Relaxed point defects in Nd2Ir2O7 (P21)

Each is one defect in a periodic cell, named by the atoms that it adds and removes. Nearby atoms may have rearranged, and its site needn't be the most stable one. Unless it was free, the lattice is the bulk crystal's, which may come from another functional.

One O vacancy (Ir16Nd16O55, net moment 15.8 μB), relaxed in r2SCAN:
87
Lattice="7.7354 -5.4868 -0.0001 7.7354 5.4868 -0.0001 -1.9303 0 13.2092" pbc="T T T"
O 4.268 0.321 0.239
O 7.304 0.289 0.202
O 11.985 0.316 0.242
O 7.369 -5.209 0.289
Nd 9.672 1.472 1.132
O 5.796 -1.853 1.16
Nd 1.943 1.469 1.154
O 5.79 3.617 1.155
Ir 3.849 -1.316 1.447
Ir 7.747 -1.34 1.441
Ir 11.569 -1.334 1.443
Ir 7.743 4.135 1.484
O 9.657 -0.81 1.572
Nd 5.809 -4.181 1.724
O 1.926 -0.804 1.666
Nd 5.807 1.294 1.74
O 7.945 -3.121 2.379
O 3.662 2.399 2.405
O 7.945 2.357 2.404
O 11.383 2.421 2.397
O 4.386 -0.246 3.091
O 7.226 -0.228 3.086
O 12.121 -0.237 3.05
O 7.219 5.258 3.123
O 9.672 0.85 4.015
O 5.811 -3.481 4.078
O 1.953 0.928 4.092
Ir 11.578 1.418 4.122
O 5.802 2.019 4.1
Ir 7.782 -4.05 4.18
Ir 3.858 1.43 4.166
Ir 7.782 1.433 4.188
Nd 5.851 -1.208 4.97
O 7.993 -2.395 5.067
O 7.998 3.078 5.115
Nd 5.849 4.25 5.097
O 3.69 -2.506 5.325
O 3.689 2.989 5.405
Nd 1.951 -0.915 5.675
Nd 9.671 -0.914 5.686
O 11.811 0.298 5.7
O 4.132 0.289 5.781
O -0.162 0.405 5.861
O 7.562 0.405 5.878
O 5.97 -2.166 7.311
O 9.523 3.033 7.448
O 5.927 3.066 7.351
O 9.492 -2.462 7.472
Nd 3.821 1.835 7.515
Nd 11.636 1.859 7.484
O 2.112 0.255 7.833
O 9.917 0.261 7.812
Nd 7.697 -3.99 8.139
O 13.264 0.337 8.094
Nd 7.792 1.6 8.064
Ir 5.707 -1.07 8.835
Ir 1.954 -1.305 9.047
Ir 9.692 -1.285 9.032
O 7.698 -0.582 9.003
Ir 5.739 4.166 9.003
O 3.886 -1.777 9.096
O -0.022 -0.751 9.06
O 3.842 3.583 9.212
O 6.303 2.464 10.029
O 9.129 -2.969 10.104
O 9.196 2.493 10.083
O 6.398 -3.198 10.191
O 5.489 -0.233 10.593
O 2.142 -0.334 10.793
O 9.87 -0.305 10.758
O 5.606 5.045 10.816
Nd 7.678 -1.443 11.341
Nd 7.729 3.984 11.417
O 3.846 1.953 11.628
O 3.904 -3.591 11.743
Ir 1.933 1.414 11.734
Ir 5.773 1.414 11.702
Ir 9.669 1.417 11.735
Ir 5.822 -4.144 11.751
Nd 3.877 -1.286 12.02
Nd 11.568 -1.258 12.042
O 7.711 0.88 11.993
O 0.018 0.8 12.07
O 1.551 -2.412 12.94
O 6.158 -2.39 12.875
O 9.227 -2.397 12.907
O 6.236 3.022 12.979
